Relaxed structures from a DFT study of a Si dangling bond (backed by three O) near the interface of SiO2 on Si(001)

They can include metastable forms and reference structures, such as a clean host or a free molecule. Learned potentials proposed many of the starting structures, and made any amorphous part.

A reaction's end (H7O86Si166, net moment 1 μB), relaxed in r2SCAN:
259
Lattice="12.1738 0 0 0 12.1738 0 -0.3008 0.1299 29.8115" pbc="T T T"
O 0.974 8.335 0.006
O 5.978 6.079 0.108
Si 9.367 11.259 0.121
O 3.813 1.4 0.219
Si 2.47 8.954 0.413
Si 2.264 0.932 0.548
O 10.423 10.095 0.482
Si 4.492 5.559 0.65
Si 11.735 7.686 0.638
Si 7.121 10.578 0.634
Si 5.292 1.932 0.706
Si 11.91 3.919 0.733
Si 7.466 6.625 0.679
Si 9.564 3.291 0.898
O 9.891 0.311 1.024
Si 2.328 10.99 1.685
Si 3.524 7.348 1.832
Si 6.118 0.09 1.929
Si 7.209 8.601 1.934
Si 10.913 9.441 1.929
Si 1.117 2.446 1.952
Si 8.418 4.974 2.04
Si 12.106 5.877 1.987
Si 4.827 3.746 2.08
Si 9.668 1.405 2.226
Si 5.331 8.025 3.243
Si 0.518 10.43 3.168
Si 4.177 11.573 3.151
Si 2.918 3.156 3.317
Si 1.767 6.653 3.265
Si 9.044 9.106 3.334
Si 7.808 0.702 3.438
Si 6.648 4.297 3.417
Si 10.251 5.568 3.39
Si 11.586 1.798 3.456
Si 1.126 8.563 4.548
Si 3.543 1.236 4.561
Si 5.998 6.197 4.642
Si 4.754 9.817 4.633
Si 10.878 3.695 4.699
Si 2.366 4.933 4.727
Si 8.443 10.974 4.673
Si -0.047 12.123 4.727
Si 7.207 2.495 4.793
Si 9.653 7.357 4.764
Si 1.78 0.626 6.021
Si 5.326 1.853 6.016
Si 4.205 5.553 6.036
Si 11.523 7.986 6.025
Si 2.931 9.173 5.976
Si 6.595 10.383 6.015
Si 10.261 11.571 6.05
Si 9.065 3.09 6.083
Si 0.522 4.323 6.052
Si 7.801 6.752 6.065
Si 5.974 0.039 7.372
Si 9.666 1.245 7.398
Si 1.144 2.473 7.37
Si 4.781 3.703 7.372
Si 8.431 4.92 7.42
Si -0.073 6.151 7.398
Si 3.567 7.372 7.381
Si 7.203 8.575 7.417
Si 10.877 9.771 7.423
Si 2.356 10.983 7.384
Si 7.805 0.664 8.72
Si 11.492 1.874 8.742
Si 2.965 3.112 8.726
Si 6.597 4.291 8.761
Si 10.271 5.539 8.758
Si 1.753 6.745 8.752
Si 5.383 7.957 8.776
Si 9.04 9.161 8.778
Si 0.528 10.414 8.758
Si 4.169 11.591 8.753
Si -0.078 0.073 10.115
Si 3.574 1.286 10.073
Si 7.226 2.475 10.115
Si 10.895 3.703 10.113
Si 2.375 4.919 10.113
Si 5.984 6.109 10.138
Si 9.639 7.323 10.147
Si 1.12 8.568 10.095
Si 4.774 9.782 10.129
Si 8.409 11.025 10.08
Si 10.229 11.661 11.427
Si 1.756 0.709 11.45
Si 5.394 1.856 11.457
Si 9.052 3.117 11.47
Si 0.571 4.289 11.47
Si 4.171 5.502 11.529
Si 7.813 6.693 11.514
Si 11.486 7.945 11.468
Si 2.936 9.146 11.457
Si 6.606 10.409 11.464
Si 10.775 9.804 12.723
Si 2.361 11.027 12.72
Si 9.668 1.314 12.828
Si -0.032 6.109 12.809
Si 7.186 8.563 12.793
Si 6 12.228 12.842
Si 1.188 2.501 12.897
Si 4.803 3.641 12.865
Si 8.434 4.877 12.923
Si 3.536 7.354 12.867
Si 0.389 10.682 13.877
Si 8.98 9.223 14.132
Si 4.147 11.543 14.145
Si 7.833 0.747 14.188
Si 11.469 1.985 14.207
Si 10.347 5.539 14.176
Si 1.773 6.59 14.246
Si 5.38 7.979 14.178
Si 3.061 2.971 14.309
Si 6.572 4.232 14.296
H 0.857 9.42 14.845
Si -0.132 0.109 15.442
Si 9.722 7.42 15.417
Si 5.975 6.171 15.512
Si 8.375 11.065 15.479
Si 3.605 1.069 15.649
Si 10.903 3.767 15.64
Si 2.519 4.832 15.631
Si 4.78 9.777 15.563
Si 7.147 2.397 15.763
Si 1.183 8.143 15.849
Si 7.957 6.603 16.652
Si 10.316 11.408 16.736
Si 1.773 0.08 16.802
Si 6.44 10.917 16.815
Si 8.881 3.567 16.898
Si 0.67 4.302 16.948
Si 11.27 8.383 16.914
Si 2.883 9.295 16.888
Si 5.546 1.043 17.027
Si 4.297 5.597 17.044
O 8.292 5.08 17.156
O 10.898 9.939 17.174
O 2.219 10.742 17.233
O 0.392 5.736 17.672
H 4.81 4.39 17.763
O 7.904 7.662 17.893
H 10.076 12.216 17.961
O 1.319 0.695 18.243
O 1.01 3.275 18.173
O 6.853 10.14 18.219
O 3.205 8.539 18.32
O 9.217 3.084 18.43
O 11.263 7.797 18.44
Si 4.188 7.304 18.724
Si 7.074 8.658 18.846
Si 11.678 6.31 18.895
O 10.344 5.434 19.037
Si 1.591 2.055 19.058
O 5.628 7.975 19.051
Si 4.608 1.347 19.226
O 3.199 2.198 19.255
Si 9.651 4.103 19.623
O 4.318 12.018 19.812
O 5.622 2.127 20.225
O 0.403 6.312 20.215
O 3.721 6.692 20.177
O 7.907 8.8 20.219
O 0.794 1.95 20.465
O 10.756 3.371 20.507
O 8.381 4.576 20.472
H 2.137 10.983 20.604
O 6.062 5.679 20.841
O 8.009 1.465 21.095
H 2.418 7.937 21.115
O 8.721 11.14 21.134
Si 3.466 11.374 21.063
O 10.603 0.845 21.173
Si 11.548 2.171 21.206
Si 4.706 6.33 21.436
Si 6.556 2.01 21.542
Si 7.265 4.891 21.57
Si 8.148 9.687 21.55
Si 9.113 0.429 21.669
Si 0.547 6.925 21.699
O 4.224 10.085 21.682
O 1.729 8.021 21.783
O 11.333 7.637 22.095
O 3.35 0.334 22.219
O 6.726 3.488 22.181
O 5.07 7.681 22.232
O 6.736 9.794 22.316
O 3.992 5.226 22.369
O 9.22 9.046 22.553
Si 5.246 9.245 22.598
O 5.867 1.039 22.652
O 11.791 2.645 22.735
O 0.798 5.655 22.67
O 7.784 5.826 22.787
Si 4.341 1.111 23.225
O 3.909 2.663 23.197
O 9.986 4.577 23.209
O 9.017 0.513 23.284
Si 10.406 8.234 23.259
Si 3.876 4.207 23.621
Si 11.005 3.503 23.862
Si 8.966 5.645 23.879
O 9.739 7.037 24.134
Si 1.081 5.286 24.209
O 4.992 9.429 24.196
O 2.455 4.469 24.333
O 11.307 9.144 24.256
O 11.291 0.229 24.478
Si 9.84 0.926 24.603
O 4.25 0.428 24.697
O 10.086 2.515 24.746
O 5.046 4.495 24.711
O -0.094 4.308 24.762
O 1.696 11.99 24.974
O 1.14 6.651 25.055
O 4.816 7.046 25.134
O 8.399 5.097 25.28
Si 5.442 8.503 25.454
O 7.069 8.492 25.605
Si 0.22 12.159 25.621
Si 3.086 12.268 25.773
O 9.053 0.45 25.907
Si 4.952 5.619 25.875
Si 11.187 9.38 25.864
O 9.592 9.431 26.113
O -0.24 10.756 26.327
Si 1.121 7.371 26.5
O 2.267 8.515 26.511
O 0.316 1.326 26.569
Si 8.074 9.264 26.626
O 2.913 1.392 26.737
O 11.87 8.136 26.665
O 3.308 11 26.744
Si 7.755 5.07 26.754
O 3.679 5.269 26.787
O 6.29 5.748 26.761
O 7.452 10.749 26.824
O 4.825 8.971 26.881
O 7.457 3.548 27.191
Si 8.27 12.095 27.194
Si 3.33 9.472 27.263
Si 1.561 1.931 27.462
O 1.758 3.551 27.62
O 1.384 6.208 27.616
O 7.257 1.031 27.769
Si 2.48 5.009 27.828
O 8.739 5.87 27.769
O 8.166 8.467 28.027
Si 7.279 2.514 28.411
O 9.322 11.737 28.367
Si 8.741 7.151 28.798
O 1.271 1.214 28.888
O 3.03 9.376 28.853
H -0.163 4.29 29.135
O 5.887 2.621 29.247
H 6.036 10.495 29.2
O 3.162 5.15 29.292
O 10.271 7.429 29.326
O 8.557 2.791 29.356

A reaction's end (H7O86Si166, net moment 1 μB), relaxed in r2SCAN:
259
Lattice="12.1738 0 0 0 12.1738 0 -0.3008 0.1299 29.8115" pbc="T T T"
O 5.981 6.073 0.095
Si 9.36 11.251 0.119
O 3.811 1.395 0.197
Si 2.465 8.951 0.428
O 10.421 10.093 0.479
Si 2.265 0.926 0.551
Si 11.736 7.683 0.635
Si 7.116 10.57 0.636
Si 5.289 1.923 0.7
Si 11.911 3.909 0.734
Si 4.497 5.557 0.652
Si 7.465 6.619 0.684
Si 9.563 3.289 0.893
O 9.882 0.32 0.995
Si 2.325 10.986 1.691
Si 3.524 7.34 1.837
Si 6.114 0.084 1.929
Si 7.206 8.593 1.937
Si 10.913 9.435 1.927
Si 1.121 2.438 1.954
Si 8.418 4.966 2.041
Si 12.106 5.871 1.981
Si 4.827 3.737 2.075
Si 9.664 1.399 2.215
Si 5.331 8.011 3.249
Si 0.516 10.42 3.17
Si 4.176 11.563 3.153
Si 2.924 3.141 3.319
Si 1.765 6.64 3.264
Si 9.044 9.095 3.333
Si 7.81 0.691 3.434
Si 11.582 1.784 3.45
Si 6.647 4.286 3.417
Si 10.254 5.556 3.39
Si 1.126 8.549 4.547
Si 3.549 1.222 4.569
Si 4.755 9.805 4.637
Si 10.881 3.679 4.697
Si 2.366 4.917 4.728
Si 5.996 6.18 4.651
Si 8.443 10.963 4.673
Si -0.048 12.113 4.727
Si 7.209 2.482 4.794
Si 9.653 7.344 4.763
Si 1.781 0.611 6.023
Si 5.336 1.833 6.027
Si 4.203 5.529 6.045
Si 11.523 7.972 6.024
Si 2.931 9.155 5.978
Si 6.597 10.369 6.018
Si 9.068 3.074 6.084
Si 0.524 4.305 6.054
Si 7.803 6.735 6.067
Si 10.262 11.558 6.051
Si 9.67 1.229 7.402
Si 1.145 2.454 7.375
Si 4.778 3.676 7.384
Si 8.431 4.904 7.419
Si -0.073 6.136 7.394
Si 3.567 7.354 7.381
Si 7.205 8.56 7.412
Si 10.879 9.756 7.423
Si 2.358 10.965 7.381
Si 5.989 12.195 7.383
Si 7.824 0.636 8.741
Si 2.959 3.076 8.745
Si 4.172 11.571 8.749
Si 11.495 1.856 8.75
Si 6.601 4.271 8.761
Si 10.272 5.521 8.755
Si 1.751 6.726 8.752
Si 5.387 7.936 8.77
Si 9.042 9.144 8.776
Si 0.532 10.393 8.761
Si -0.074 0.051 10.123
Si 3.562 1.242 10.099
Si 7.233 2.457 10.121
Si 10.897 3.692 10.112
Si 2.369 4.898 10.116
Si 5.985 6.091 10.138
Si 9.639 7.306 10.142
Si 1.121 8.548 10.099
Si 4.782 9.764 10.123
Si 8.436 10.994 10.108
Si 1.747 0.658 11.488
Si 5.392 1.84 11.451
Si 9.064 3.097 11.471
Si 0.565 4.273 11.477
Si 4.167 5.492 11.523
Si 7.813 6.677 11.509
Si 11.479 7.927 11.466
Si 2.946 9.136 11.45
Si 6.609 10.392 11.466
Si 10.261 11.619 11.461
Si 9.685 1.288 12.826
Si 4.801 3.632 12.847
Si -0.034 6.1 12.814
Si 7.188 8.545 12.791
Si 10.835 9.766 12.785
Si 2.328 10.959 12.778
Si 5.996 12.218 12.833
Si 1.181 2.48 12.898
Si 8.447 4.864 12.916
Si 3.53 7.343 12.858
Si 8.988 9.19 14.133
Si 0.501 10.327 14.116
Si 4.14 11.544 14.14
Si 7.834 0.732 14.166
Si 11.498 1.89 14.228
Si 10.354 5.512 14.191
Si 5.374 7.973 14.169
Si 3.046 3.006 14.294
Si 6.575 4.224 14.27
Si 1.736 6.691 14.26
Si 5.982 6.158 15.49
Si 9.723 7.396 15.453
Si 8.375 11.056 15.454
Si -0.099 12.152 15.46
Si 3.573 1.094 15.636
Si 10.913 3.707 15.631
Si 2.501 4.885 15.61
Si 1.051 8.538 15.574
Si 4.774 9.774 15.561
Si 7.164 2.394 15.731
Si 7.943 6.577 16.658
Si 10.276 11.428 16.75
Si 1.783 0.075 16.843
Si 2.836 9.337 16.829
Si 6.442 10.911 16.786
Si 8.886 3.549 16.887
Si 0.669 4.3 16.91
Si 11.252 8.463 16.901
Si 5.554 1.042 16.953
Si 4.314 5.563 17.016
O 8.28 5.054 17.168
O 10.739 9.954 17.308
O 2.333 10.796 17.39
O 0.396 5.736 17.633
H 4.809 4.362 17.758
H 10.022 0.135 17.924
O 7.832 7.611 17.926
O 1.017 3.292 18.166
O 3.082 8.428 18.199
O 6.865 10.157 18.21
O 1.327 0.691 18.302
O 9.228 3.085 18.433
O 11.363 7.835 18.414
Si 4.154 7.289 18.652
Si 11.689 6.324 18.842
Si 7.029 8.666 18.826
O 10.328 5.48 18.993
O 5.539 8.065 19.032
Si 4.629 1.424 19.116
Si 1.586 2.087 19.054
O 3.203 2.213 19.263
Si 9.663 4.139 19.588
O 4.317 12.038 19.756
O 3.705 6.702 20.141
O 5.625 2.118 20.188
O 0.369 6.278 20.197
O 7.854 8.808 20.216
H 2.143 11.13 20.209
O 0.811 1.981 20.48
O 10.783 3.428 20.481
O 8.398 4.587 20.467
O 6.065 5.686 20.795
H 2.09 10.641 20.811
H 2.424 7.831 20.989
O 7.995 1.455 21.084
O 8.744 11.148 21.131
Si 3.783 11.475 21.125
O 10.603 0.889 21.15
Si 11.548 2.22 21.19
Si 4.704 6.329 21.377
Si 6.553 2.025 21.506
Si 7.266 4.904 21.542
Si 8.144 9.701 21.526
Si 0.528 6.982 21.631
O 1.707 8.101 21.583
Si 9.127 0.447 21.657
O 4.221 10.072 21.67
O 11.335 7.725 22.043
O 6.706 3.498 22.146
O 3.328 0.343 22.218
O 5.075 7.68 22.188
O 3.992 5.239 22.328
O 6.716 9.85 22.285
O 5.816 1.04 22.596
O 9.178 9.041 22.554
Si 5.282 9.21 22.608
O 11.788 2.676 22.724
O 0.82 5.766 22.655
O 7.757 5.837 22.772
O 3.875 2.693 23.176
O 9.941 4.561 23.186
Si 10.397 8.25 23.236
O 9.03 0.545 23.27
Si 4.331 1.167 23.253
Si 3.854 4.25 23.598
Si 10.993 3.528 23.85
Si 8.946 5.648 23.861
O 9.758 7.024 24.085
Si 1.068 5.351 24.187
O 11.293 9.156 24.24
O 4.99 9.419 24.183
O 2.429 4.505 24.288
O 11.307 0.245 24.454
Si 9.855 0.94 24.599
O 4.236 0.445 24.688
O -0.118 4.379 24.719
O 5.027 4.511 24.684
O 10.107 2.528 24.755
O 1.7 11.99 24.97
O 1.155 6.695 25.055
O 4.8 7.053 25.121
O 8.381 5.119 25.266
Si 5.436 8.498 25.464
O 7.06 8.496 25.595
Si 0.219 12.168 25.615
Si 3.078 12.278 25.789
O 9.072 0.441 25.893
Si 4.935 5.624 25.867
Si 11.174 9.387 25.854
O 9.58 9.427 26.089
O -0.252 10.765 26.308
Si 1.118 7.393 26.512
O 2.258 8.543 26.519
O 0.319 1.333 26.557
Si 8.067 9.269 26.625
O 2.909 1.411 26.728
O 6.275 5.757 26.742
O 11.86 8.148 26.654
O 3.323 11.01 26.744
Si 7.745 5.082 26.751
O 3.656 5.267 26.759
O 7.448 10.758 26.793
O 4.818 8.977 26.878
O 7.442 3.56 27.177
Si 8.275 12.096 27.184
Si 3.327 9.484 27.284
Si 1.555 1.94 27.471
O 1.747 3.56 27.609
O 1.379 6.219 27.61
O 7.268 1.046 27.735
Si 2.473 5.016 27.828
O 8.729 5.888 27.752
O 8.159 8.473 28.02
Si 7.278 2.521 28.403
O 9.316 11.716 28.355
Si 8.738 7.158 28.804
O 1.27 1.208 28.881
O 3.034 9.386 28.864
H -0.165 4.274 29.134
O 5.883 2.607 29.23
H 6.04 10.49 29.194
O 8.559 2.804 29.335
O 3.172 5.157 29.276
O 10.272 7.436 29.31
O 0.675 8.46 29.804

A reaction's end (H7O86Si166, net moment 1 μB), relaxed in r2SCAN:
259
Lattice="12.1738 0 0 0 12.1738 0 -0.3008 0.1299 29.8115" pbc="T T T"
O 0.973 8.332 0.007
O 5.977 6.075 0.108
Si 9.363 11.255 0.115
O 3.813 1.393 0.22
Si 2.468 8.957 0.412
Si 2.263 0.928 0.549
O 10.421 10.094 0.482
Si 4.488 5.558 0.645
Si 11.734 7.682 0.637
Si 7.118 10.571 0.634
Si 5.292 1.927 0.705
Si 11.911 3.913 0.738
Si 7.465 6.622 0.678
Si 9.562 3.288 0.899
O 9.881 0.309 1.018
Si 2.325 10.987 1.69
Si 3.522 7.345 1.831
Si 6.116 0.084 1.93
Si 7.206 8.594 1.938
Si 10.911 9.437 1.927
Si 1.117 2.439 1.956
Si 8.416 4.97 2.041
Si 12.105 5.873 1.989
Si 4.823 3.741 2.077
Si 9.664 1.399 2.224
Si 5.329 8.014 3.248
Si 0.516 10.422 3.171
Si 4.176 11.565 3.154
Si 2.92 3.145 3.323
Si 1.767 6.645 3.266
Si 9.043 9.098 3.336
Si 7.806 0.693 3.44
Si 6.645 4.289 3.417
Si 10.25 5.56 3.392
Si 11.583 1.787 3.456
Si 1.125 8.553 4.55
Si 3.546 1.225 4.57
Si 5.993 6.183 4.65
Si 4.753 9.808 4.637
Si 10.876 3.683 4.701
Si 2.365 4.922 4.73
Si 8.443 10.966 4.676
Si -0.049 12.114 4.73
Si 7.205 2.486 4.795
Si 9.652 7.348 4.766
Si 1.779 0.613 6.026
Si 5.331 1.839 6.029
Si 4.201 5.534 6.047
Si 11.522 7.975 6.027
Si 2.929 9.16 5.98
Si 6.595 10.373 6.019
Si 9.064 3.077 6.087
Si 0.52 4.31 6.055
Si 7.801 6.74 6.067
Si 10.26 11.561 6.055
Si 9.667 1.233 7.406
Si 1.14 2.458 7.377
Si 4.774 3.68 7.39
Si 8.427 4.907 7.421
Si -0.076 6.139 7.399
Si 3.564 7.358 7.387
Si 7.203 8.564 7.418
Si 10.877 9.76 7.427
Si 2.355 10.969 7.389
Si 5.984 12.199 7.387
Si 7.82 0.642 8.743
Si 2.954 3.082 8.749
Si 11.491 1.861 8.753
Si 6.597 4.276 8.767
Si 10.267 5.526 8.758
Si 1.75 6.73 8.757
Si 5.385 7.943 8.776
Si 9.04 9.148 8.781
Si 0.528 10.397 8.767
Si 4.169 11.576 8.757
Si -0.079 0.056 10.127
Si 3.557 1.249 10.101
Si 7.229 2.462 10.123
Si 10.893 3.696 10.116
Si 2.368 4.902 10.121
Si 5.982 6.097 10.142
Si 9.633 7.308 10.145
Si 1.118 8.552 10.103
Si 4.78 9.769 10.127
Si 8.43 11 10.11
Si 1.741 0.664 11.493
Si 5.387 1.848 11.456
Si 9.057 3.106 11.476
Si 0.562 4.28 11.483
Si 4.164 5.498 11.53
Si 7.81 6.682 11.518
Si 11.474 7.929 11.469
Si 2.943 9.141 11.454
Si 6.605 10.398 11.473
Si 10.254 11.628 11.466
Si 9.674 1.3 12.832
Si -0.039 6.104 12.823
Si 7.182 8.551 12.801
Si 10.826 9.769 12.781
Si 2.327 10.964 12.781
Si 5.989 12.226 12.839
Si 1.18 2.486 12.903
Si 4.801 3.64 12.86
Si 8.439 4.867 12.93
Si 3.525 7.35 12.866
Si 8.984 9.198 14.134
Si 0.494 10.327 14.104
Si 4.135 11.555 14.146
Si 7.823 0.749 14.172
Si 11.49 1.904 14.224
Si 10.349 5.513 14.2
Si 5.367 7.982 14.18
Si 3.045 3.014 14.299
Si 6.572 4.228 14.291
Si 1.731 6.699 14.265
Si -0.106 12.156 15.434
Si 5.969 6.166 15.504
Si 9.715 7.403 15.452
Si 8.363 11.068 15.45
Si 3.584 1.104 15.643
Si 2.5 4.893 15.615
Si 1.044 8.548 15.576
Si 4.768 9.785 15.567
Si 10.916 3.712 15.651
Si 7.143 2.393 15.759
Si 7.936 6.591 16.667
Si 10.273 11.441 16.738
Si 1.768 0.108 16.824
Si 2.824 9.357 16.837
Si 6.436 10.93 16.794
Si 8.881 3.552 16.902
Si 0.677 4.325 16.939
Si 11.244 8.465 16.906
Si 5.533 1.051 17.014
Si 4.3 5.575 17.034
O 8.28 5.062 17.146
O 10.726 9.961 17.276
O 2.316 10.826 17.342
O 0.393 5.786 17.603
H 4.792 4.352 17.738
H 10.028 0.156 17.905
O 7.84 7.623 17.928
O 1.257 0.771 18.221
O 1.034 3.359 18.209
O 3.062 8.427 18.182
O 6.884 10.162 18.19
O 9.22 3.099 18.442
O 11.342 7.845 18.416
Si 4.138 7.305 18.671
Si 11.7 6.34 18.848
Si 7.025 8.678 18.832
O 10.357 5.465 18.98
O 5.531 8.081 18.984
Si 1.58 2.102 19.063
Si 4.604 1.355 19.216
O 3.192 2.199 19.251
Si 9.661 4.15 19.605
O 4.325 12.029 19.816
O 5.616 2.148 20.206
O 0.4 6.299 20.186
O 3.707 6.722 20.151
O 7.833 8.817 20.221
O 8.395 4.646 20.449
O 0.787 1.99 20.47
O 10.759 3.427 20.507
H 2.132 11.011 20.598
O 6.06 5.726 20.807
O 10.588 0.882 21.146
O 7.999 1.484 21.08
H 2.409 7.926 21.079
O 8.713 11.156 21.126
Si 3.461 11.397 21.062
Si 11.533 2.208 21.198
Si 4.698 6.363 21.407
Si 6.55 2.039 21.523
Si 7.262 4.933 21.539
Si 8.124 9.708 21.54
Si 9.105 0.451 21.653
Si 0.531 6.927 21.665
O 1.709 8.027 21.734
O 4.215 10.108 21.686
O 6.724 3.526 22.138
O 11.318 7.642 22.065
O 3.346 0.359 22.215
O 5.06 7.708 22.214
O 3.995 5.251 22.341
O 6.726 9.829 22.331
O 9.204 9.046 22.521
O 5.863 1.077 22.643
Si 5.238 9.268 22.6
O 11.769 2.66 22.734
O 0.783 5.669 22.651
O 7.768 5.854 22.773
Si 4.338 1.14 23.217
O 3.902 2.69 23.178
O 9.961 4.585 23.208
Si 10.392 8.24 23.23
O 9.017 0.539 23.269
Si 3.871 4.235 23.597
H 2.078 9.541 23.834
Si 10.988 3.521 23.862
Si 8.946 5.661 23.868
O 9.731 7.048 24.116
Si 1.072 5.305 24.19
O 11.29 9.153 24.23
O 4.989 9.44 24.2
O 2.449 4.494 24.306
O 11.287 0.248 24.468
Si 9.835 0.942 24.595
O 4.247 0.457 24.69
O -0.103 4.331 24.75
O 5.038 4.518 24.691
O 10.08 2.531 24.756
O 1.139 6.669 25.038
O 1.691 12.023 24.961
O 4.802 7.061 25.139
O 8.376 5.118 25.27
Si 5.435 8.513 25.458
O 7.063 8.493 25.609
Si 0.215 12.172 25.61
Si 11.181 9.386 25.839
Si 3.082 12.284 25.763
O 9.05 0.45 25.896
Si 4.938 5.628 25.868
O 9.588 9.437 26.1
O -0.241 10.76 26.301
Si 1.114 7.377 26.489
O 2.265 8.513 26.523
O 0.307 1.328 26.573
O 11.863 8.143 26.643
Si 8.073 9.268 26.622
O 2.908 1.399 26.74
Si 7.741 5.079 26.749
O 3.295 11.007 26.725
O 3.665 5.265 26.774
O 6.272 5.75 26.761
O 7.449 10.753 26.82
O 4.821 8.986 26.884
O 7.452 3.555 27.188
Si 8.27 12.098 27.186
Si 3.323 9.484 27.262
Si 1.554 1.932 27.465
O 1.747 3.552 27.624
O 1.369 6.206 27.601
O 7.261 1.037 27.762
Si 2.469 5.011 27.82
O 8.728 5.878 27.762
O 8.172 8.475 28.026
Si 7.279 2.518 28.407
O 9.32 11.735 28.361
Si 8.739 7.155 28.794
O 1.268 1.213 28.891
O 3.025 9.396 28.853
H -0.163 4.281 29.14
O 5.888 2.617 29.247
H 6.029 10.484 29.202
O 3.156 5.161 29.283
O 10.27 7.424 29.325
O 8.557 2.797 29.352
